Relaxed structures: P4/nmm SrHBr(001) on P63/mmc MoS2(0001)

6 cells of SrHBr(001) on 12 of MoS2(0001), with [120] along [11-20]; the film is strained by +2.6% and −4.2% in the plane and +1.5% along its normal. The learned potential PET-MAD placed the film on the substrate, for up to three pairs of terminations. DFT then relaxed up to 6 Å on each side of the interface, with the rest of the substrate held and the rest of the film rigid, and the same atoms of each slab alone.

The interface (36 Br, 36 H, 48 Mo, 96 S and 36 Sr atoms), relaxed in r2SCAN+rVV10:
252
Lattice="-9.5243 0 0 3.1748 -10.9977 0 0 0 60.48" pbc="T T F"
S -4.763 -10.08 7.856
S -1.589 -10.08 7.856
S 1.586 -10.08 7.856
S -6.351 -7.33 7.856
S -3.176 -7.33 7.856
S -0.001 -7.33 7.856
S -7.938 -4.581 7.856
S -4.763 -4.581 7.856
S -1.589 -4.581 7.856
S -6.351 -1.832 7.856
S -3.176 -1.832 7.856
S -0.001 -1.832 7.856
Mo -6.352 -9.164 9.411
Mo -3.177 -9.164 9.411
Mo -0.002 -9.164 9.411
Mo -4.764 -6.415 9.411
Mo -1.59 -6.415 9.411
Mo 1.585 -6.415 9.411
Mo -6.352 -3.666 9.411
Mo -3.177 -3.666 9.411
Mo -0.002 -3.666 9.411
Mo -7.939 -0.916 9.411
Mo -4.764 -0.916 9.411
Mo -1.59 -0.916 9.411
S -4.764 -10.079 10.967
S -1.589 -10.079 10.967
S 1.585 -10.079 10.967
S -6.352 -7.33 10.967
S -3.177 -7.33 10.967
S -0.002 -7.33 10.967
S -7.939 -4.58 10.967
S -4.764 -4.58 10.967
S -1.589 -4.58 10.967
S -6.352 -1.831 10.967
S -3.177 -1.831 10.967
S -0.002 -1.831 10.967
S -6.349 -9.165 14.017
S -3.175 -9.165 14.017
S 0 -9.165 14.017
S -4.762 -6.415 14.017
S -1.587 -6.415 14.017
S 1.587 -6.415 14.017
S -6.349 -3.666 14.017
S -3.175 -3.666 14.017
S 0 -3.666 14.017
S -7.937 -0.916 14.017
S -4.762 -0.916 14.017
S -1.587 -0.916 14.017
Mo -4.762 -10.081 15.573
Mo -1.587 -10.081 15.573
Mo 1.587 -10.081 15.573
Mo -6.349 -7.332 15.573
Mo -3.175 -7.332 15.573
Mo 0 -7.332 15.573
Mo -7.937 -4.582 15.573
Mo -4.762 -4.582 15.573
Mo -1.587 -4.582 15.573
Mo -6.349 -1.833 15.573
Mo -3.175 -1.833 15.573
Mo 0 -1.833 15.573
S -6.349 -9.165 17.128
S -3.175 -9.165 17.128
S 0 -9.165 17.128
S -4.762 -6.415 17.128
S -1.587 -6.415 17.128
S 1.587 -6.415 17.128
S -6.349 -3.666 17.128
S -3.175 -3.666 17.128
S 0 -3.666 17.128
S -7.937 -0.916 17.128
S -4.762 -0.916 17.128
S -1.587 -0.916 17.128
S -4.762 -10.081 20.218
S -1.587 -10.081 20.218
S 1.587 -10.081 20.218
S -6.349 -7.332 20.218
S -3.175 -7.332 20.218
S 0 -7.332 20.218
S -7.937 -4.582 20.218
S -4.762 -4.582 20.218
S -1.587 -4.582 20.218
S -6.349 -1.833 20.218
S -3.175 -1.833 20.218
S 0 -1.833 20.218
Mo -6.349 -9.165 21.774
Mo -3.175 -9.165 21.774
Mo 0 -9.165 21.774
Mo -4.762 -6.415 21.774
Mo -1.587 -6.415 21.774
Mo 1.587 -6.415 21.774
Mo -6.349 -3.666 21.774
Mo -3.175 -3.666 21.774
Mo 0 -3.666 21.774
Mo -7.937 -0.916 21.774
Mo -4.762 -0.916 21.774
Mo -1.587 -0.916 21.774
S -4.762 -10.081 23.329
S -1.587 -10.081 23.329
S 1.587 -10.081 23.329
S -6.349 -7.332 23.329
S -3.175 -7.332 23.329
S 0 -7.332 23.329
S -7.937 -4.582 23.329
S -4.762 -4.582 23.329
S -1.587 -4.582 23.329
S -6.349 -1.833 23.329
S -3.175 -1.833 23.329
S 0 -1.833 23.329
S -6.348 -9.163 26.386
S -3.175 -9.163 26.372
S 0.01 -9.169 26.372
S -4.763 -6.412 26.381
S -1.586 -6.413 26.366
S 1.597 -6.419 26.365
S -6.342 -3.664 26.36
S -3.176 -3.66 26.381
S -0.007 -3.656 26.368
S -7.946 -0.907 26.374
S -4.754 -0.915 26.368
S -1.586 -0.913 26.386
Mo -4.758 -10.077 27.936
Mo -1.583 -10.079 27.922
Mo 1.59 -10.079 27.941
Mo -6.347 -7.328 27.938
Mo -3.171 -7.329 27.924
Mo 0.006 -7.331 27.917
Mo -7.938 -4.579 27.906
Mo -4.762 -4.579 27.934
Mo -1.587 -4.581 27.926
Mo -6.353 -1.828 27.911
Mo -3.175 -1.83 27.938
Mo 0.001 -1.831 27.937
S -6.344 -9.163 29.496
S -3.159 -9.158 29.475
S -0.004 -9.158 29.486
S -4.757 -6.413 29.496
S -1.575 -6.42 29.462
S 1.585 -6.397 29.471
S -6.363 -3.656 29.457
S -3.173 -3.664 29.496
S 0.005 -3.677 29.476
S -7.928 -0.916 29.488
S -4.777 -0.917 29.472
S -1.585 -0.915 29.496
Br 1.619 -7.752 32.742
Br 0.044 -2.231 32.744
Br -3.64 -0.394 32.746
Br -4.226 -9.586 32.761
Br -2.098 -5.895 32.793
Br -5.759 -4.08 32.79
Sr 2.418 -10.489 33.998
Sr -1.283 -8.658 33.995
Sr -4.992 -6.83 34.002
Sr 0.831 -4.99 33.991
Sr -2.87 -3.148 34.001
Sr -6.579 -1.323 33.997
H -2.343 -10.489 35.344
H -0.224 -6.824 35.345
H -7.637 -3.157 35.345
H 0.565 -9.571 35.356
H -6.052 -8.656 35.354
H -3.138 -7.747 35.352
H -6.847 -5.911 35.35
H -3.931 -4.989 35.36
H -1.014 -4.068 35.351
H -4.723 -2.231 35.352
H -1.812 -1.323 35.353
H -8.428 -0.411 35.357
Sr -4.197 -9.574 36.706
Sr 1.623 -7.74 36.708
Sr -2.079 -5.906 36.698
Sr -5.783 -4.074 36.699
Sr 0.039 -2.24 36.708
Sr -3.665 -0.406 36.708
Br 2.418 -10.489 37.895
Br -1.285 -8.656 37.895
Br -4.989 -6.823 37.895
Br 0.831 -4.99 37.895
Br -2.873 -3.157 37.895
Br -6.577 -1.324 37.895
Br -4.195 -9.572 40.112
Br 1.625 -7.739 40.112
Br -2.079 -5.906 40.112
Br -5.782 -4.073 40.112
Br 0.038 -2.24 40.112
Br -3.666 -0.407 40.112
Sr 2.418 -10.489 41.304
Sr -1.286 -8.656 41.304
Sr -4.99 -6.824 41.304
Sr 0.831 -4.991 41.304
Sr -2.873 -3.158 41.304
Sr -6.577 -1.325 41.304
H -2.344 -10.489 42.68
H 0.567 -9.574 42.681
H -6.048 -8.656 42.68
H -3.137 -7.741 42.681
H -0.228 -6.823 42.68
H -6.841 -5.908 42.681
H -3.932 -4.99 42.68
H -1.02 -4.075 42.681
H -7.636 -3.157 42.68
H -4.724 -2.242 42.681
H -1.815 -1.325 42.68
H -8.428 -0.409 42.681
Sr -4.197 -9.573 44.057
Sr 1.624 -7.74 44.057
Sr -2.08 -5.907 44.057
Sr -5.784 -4.074 44.057
Sr 0.037 -2.241 44.057
Sr -3.667 -0.408 44.057
Br 2.418 -10.489 45.25
Br -1.285 -8.656 45.25
Br -4.989 -6.823 45.25
Br 0.831 -4.99 45.25
Br -2.873 -3.157 45.25
Br -6.577 -1.324 45.25
Br -4.195 -9.572 47.467
Br 1.625 -7.739 47.467
Br -2.079 -5.906 47.467
Br -5.782 -4.073 47.467
Br 0.038 -2.24 47.467
Br -3.666 -0.407 47.467
Sr 2.408 -10.49 48.672
Sr -1.296 -8.657 48.672
Sr -5 -6.824 48.672
Sr 0.821 -4.991 48.672
Sr -2.883 -3.158 48.672
Sr -6.587 -1.325 48.672
H -2.348 -10.486 50.035
H 0.56 -9.574 50.038
H -6.052 -8.653 50.035
H -3.144 -7.741 50.038
H -0.231 -6.82 50.035
H -6.848 -5.908 50.038
H -3.935 -4.987 50.035
H -1.027 -4.075 50.038
H -7.639 -3.154 50.035
H -4.731 -2.242 50.038
H -1.819 -1.321 50.035
H -8.435 -0.409 50.038
Sr -4.2 -9.569 51.387
Sr 1.62 -7.736 51.387
Sr -2.084 -5.903 51.387
Sr -5.787 -4.07 51.387
Sr 0.033 -2.237 51.387
Sr -3.671 -0.404 51.387
Br 2.414 -10.483 52.696
Br -1.29 -8.65 52.696
Br -4.994 -6.817 52.696
Br 0.827 -4.984 52.696
Br -2.877 -3.151 52.696
Br -6.581 -1.318 52.696

The strained slab of P4/nmm SrHBr(001) alone (36 Br, 36 H and 36 Sr atoms), relaxed in r2SCAN+rVV10:
108
Lattice="-9.5243 0 0 3.1748 -10.9977 0 0 0 33.6" pbc="T T F"
Br -4.198 -9.573 6.816
Br 1.624 -7.74 6.816
Br -2.08 -5.907 6.816
Br -5.784 -4.073 6.816
Br 0.035 -2.241 6.816
Br -3.668 -0.407 6.816
Sr 2.418 -10.489 8.098
Sr -1.285 -8.656 8.098
Sr -4.989 -6.823 8.097
Sr 0.831 -4.991 8.097
Sr -2.873 -3.157 8.096
Sr -6.577 -1.324 8.098
H -2.343 -10.491 9.455
H 0.566 -9.573 9.458
H -6.048 -8.657 9.455
H -3.138 -7.739 9.458
H -0.226 -6.824 9.454
H -6.841 -5.907 9.457
H -3.93 -4.991 9.454
H -1.021 -4.075 9.458
H -7.635 -3.158 9.454
H -4.725 -2.24 9.458
H -1.815 -1.325 9.455
H -8.43 -0.408 9.458
Sr -4.196 -9.574 10.82
Sr 1.626 -7.741 10.82
Sr -2.078 -5.908 10.822
Sr -5.782 -4.075 10.819
Sr 0.037 -2.242 10.82
Sr -3.666 -0.409 10.821
Br 2.42 -10.491 12.012
Br -1.284 -8.658 12.012
Br -4.988 -6.825 12.012
Br 0.832 -4.992 12.012
Br -2.872 -3.159 12.012
Br -6.576 -1.326 12.012
Br -4.194 -9.574 14.229
Br 1.626 -7.741 14.229
Br -2.077 -5.908 14.229
Br -5.781 -4.075 14.229
Br 0.039 -2.242 14.229
Br -3.665 -0.409 14.229
Sr 2.419 -10.492 15.421
Sr -1.285 -8.659 15.421
Sr -4.989 -6.826 15.421
Sr 0.832 -4.993 15.421
Sr -2.872 -3.16 15.421
Sr -6.576 -1.327 15.421
H -2.343 -10.491 16.798
H 0.568 -9.576 16.799
H -6.047 -8.659 16.798
H -3.136 -7.743 16.799
H -0.227 -6.825 16.798
H -6.839 -5.91 16.799
H -3.931 -4.993 16.798
H -1.019 -4.077 16.799
H -7.635 -3.16 16.798
H -4.723 -2.244 16.799
H -1.814 -1.327 16.798
H -8.427 -0.411 16.799
Sr -4.195 -9.575 18.174
Sr 1.625 -7.742 18.174
Sr -2.079 -5.909 18.174
Sr -5.783 -4.076 18.174
Sr 0.038 -2.243 18.174
Sr -3.666 -0.41 18.174
Br 2.42 -10.491 19.367
Br -1.284 -8.658 19.367
Br -4.988 -6.825 19.367
Br 0.832 -4.992 19.367
Br -2.872 -3.159 19.367
Br -6.576 -1.326 19.367
Br -4.194 -9.574 21.584
Br 1.626 -7.741 21.584
Br -2.077 -5.908 21.584
Br -5.781 -4.075 21.584
Br 0.039 -2.242 21.584
Br -3.665 -0.409 21.584
Sr 2.409 -10.492 22.789
Sr -1.295 -8.659 22.789
Sr -4.999 -6.826 22.789
Sr 0.822 -4.993 22.789
Sr -2.882 -3.16 22.789
Sr -6.586 -1.327 22.789
H -2.347 -10.488 24.152
H 0.561 -9.576 24.155
H -6.051 -8.655 24.152
H -3.143 -7.743 24.155
H -0.23 -6.822 24.152
H -6.847 -5.91 24.155
H -3.934 -4.989 24.152
H -1.026 -4.077 24.155
H -7.638 -3.156 24.152
H -4.73 -2.244 24.155
H -1.817 -1.323 24.152
H -8.434 -0.411 24.155
Sr -4.199 -9.571 25.504
Sr 1.621 -7.738 25.504
Sr -2.082 -5.905 25.504
Sr -5.786 -4.072 25.504
Sr 0.034 -2.239 25.504
Sr -3.67 -0.406 25.504
Br 2.415 -10.485 26.813
Br -1.289 -8.652 26.813
Br -4.993 -6.819 26.813
Br 0.828 -4.986 26.813
Br -2.876 -3.153 26.813
Br -6.58 -1.32 26.813
